Relaxed structures: Pm-3n V3Si(100) on Fm-3m CaO(100)

1 cell of V3Si(100) on 2 of CaO(100), with [001] along [001]; the film is strained by +2.6% and +2.6% in the plane and −2.0% along its normal. The learned potential PET-MAD placed the film on the substrate, for up to three pairs of terminations. DFT then relaxed up to 6 Å on each side of the interface, with the rest of the substrate held and the rest of the film rigid, and the same atoms of each slab alone.

The interface (16 Ca, 16 O, 5 Si and 15 V atoms), relaxed in r2SCAN+rVV10:
52
Lattice="3.3892 3.3892 0 -3.3892 3.3892 0 0 0 43.2" pbc="T T F"
O -0.001 3.386 7.147
Ca -1.694 5.081 7.116
Ca 1.695 5.081 7.116
O -0.001 6.775 7.147
O 1.694 1.694 9.492
Ca -3.388 3.388 9.482
Ca 0.001 3.388 9.482
O 1.694 5.084 9.492
O 0 0 11.873
Ca -1.695 1.695 11.873
Ca 1.695 1.695 11.873
O 0 3.389 11.873
Ca 0 0 14.27
O -1.695 1.695 14.27
O 1.695 1.695 14.27
Ca 0 3.389 14.27
O 0 0 16.666
Ca -1.695 1.695 16.666
Ca 1.695 1.695 16.666
O 0 3.389 16.666
Ca 0 0 19.063
O -1.695 1.695 19.063
O 1.695 1.695 19.063
Ca 0 3.389 19.063
Ca -1.694 1.695 21.439
Ca 1.695 1.695 21.423
O 0.001 0 21.451
O 0.001 3.389 21.464
O -1.693 1.695 23.647
Ca -3.388 3.389 23.863
Ca 0.002 3.389 23.889
O -1.693 5.084 24.055
V -1.692 5.084 25.992
Si 0.001 3.387 27.09
V 2.57 4.207 27.148
V 0.821 5.955 27.148
V -1.693 5.082 28.244
V -0.868 2.518 29.369
V 0.871 4.256 29.368
Si 0.002 6.776 29.418
V -1.694 5.081 30.525
V -0.862 0.863 31.672
V -2.523 2.523 31.673
Si 0.004 3.389 31.673
V -1.695 5.081 32.833
V -0.859 2.529 33.905
V 0.858 4.246 33.912
Si 3.386 3.387 33.959
V 1.694 1.695 35.2
V 2.453 4.319 36.137
V 0.928 5.833 36.132
Si -0.005 3.383 36.168

The strained slab of Pm-3n V3Si(100) alone (5 Si and 15 V atoms), relaxed in r2SCAN+rVV10:
20
Lattice="3.3892 3.3892 0 -3.3892 3.3892 0 0 0 24" pbc="T T F"
V -1.689 5.081 6.928
Si 0.005 3.385 7.945
V -0.831 0.832 8.056
V -2.548 2.549 8.057
V -1.689 5.08 9.004
V -0.866 2.514 10.234
V 0.875 4.255 10.234
Si -3.385 3.384 10.301
V -1.69 5.078 11.424
V -0.859 0.86 12.54
V -2.52 2.52 12.54
Si 0.007 3.386 12.54
V -1.692 5.078 13.7
V -0.856 2.526 14.772
V 0.861 4.243 14.78
Si 0 6.774 14.826
V -1.692 5.082 16.067
Si -0.002 3.38 17.035
V 2.456 4.316 17.004
V 0.931 5.83 16.999

The interface (16 Ca, 16 O, 5 Si and 15 V atoms), relaxed in r2SCAN+rVV10:
52
Lattice="3.3892 3.3892 0 -3.3892 3.3892 0 0 0 43.2" pbc="T T F"
Ca -1.694 5.081 6.846
Ca 1.695 5.081 6.846
O -0.001 3.386 6.877
O -0.001 6.775 6.877
O 1.694 1.694 9.222
Ca -3.388 3.388 9.212
Ca 0.001 3.388 9.212
O 1.694 5.084 9.222
O 0 0 11.603
Ca -1.695 1.695 11.603
Ca 1.695 1.695 11.603
O 0 3.389 11.603
Ca 0 0 14
O -1.695 1.695 14
O 1.695 1.695 14
Ca 0 3.389 14
O 0 0 16.396
Ca -1.695 1.695 16.396
Ca 1.695 1.695 16.396
O 0 3.389 16.396
Ca 0 0 18.793
O -1.695 1.695 18.793
O 1.695 1.695 18.793
Ca 0 3.389 18.793
O 0.001 0 21.192
Ca 1.697 1.697 21.158
O -0.002 3.387 21.192
Ca 1.691 5.08 21.171
O -1.687 1.702 23.351
Ca 0.009 0.008 23.586
Ca -0.028 3.361 23.727
O 1.72 1.72 24.005
V 1.884 1.884 25.984
Si 1.177 4.567 26.312
V 0.218 0.218 26.518
V -0.52 2.869 27.213
V 2.018 3.694 28.548
V 0.305 5.406 28.548
Si -2.203 4.574 28.553
V -0.558 2.83 29.634
V -3.093 3.684 30.834
Si 1.151 4.539 30.828
V -1.383 5.394 30.804
V -0.542 2.848 31.961
Si 1.155 1.155 33.066
V 2.028 3.669 33.109
V 0.283 5.417 33.109
V -0.541 2.85 34.369
V -3.07 3.706 35.301
V -1.398 5.379 35.307
Si 1.155 4.545 35.394
V -0.542 2.852 36.411

The strained slab of Pm-3n V3Si(100) alone (5 Si and 15 V atoms), relaxed in r2SCAN+rVV10:
20
Lattice="3.3892 3.3892 0 -3.3892 3.3892 0 0 0 24" pbc="T T F"
Si 1.153 4.538 6.863
V 2.134 2.134 7.008
V -3.219 3.553 7.008
V -0.542 2.843 7.875
V 1.992 3.699 9.176
Si -2.237 4.538 9.178
V 0.313 5.378 9.176
V -0.542 2.844 10.281
V -3.096 3.679 11.447
V -1.377 5.398 11.447
Si 1.152 4.538 11.459
V -0.544 2.844 12.589
V 2.027 3.665 13.738
Si -2.236 4.54 13.694
V 0.282 5.413 13.737
V -0.542 2.846 14.997
V -3.071 3.702 15.93
V -1.399 5.376 15.935
Si 1.153 4.541 16.022
V -0.544 2.848 17.039
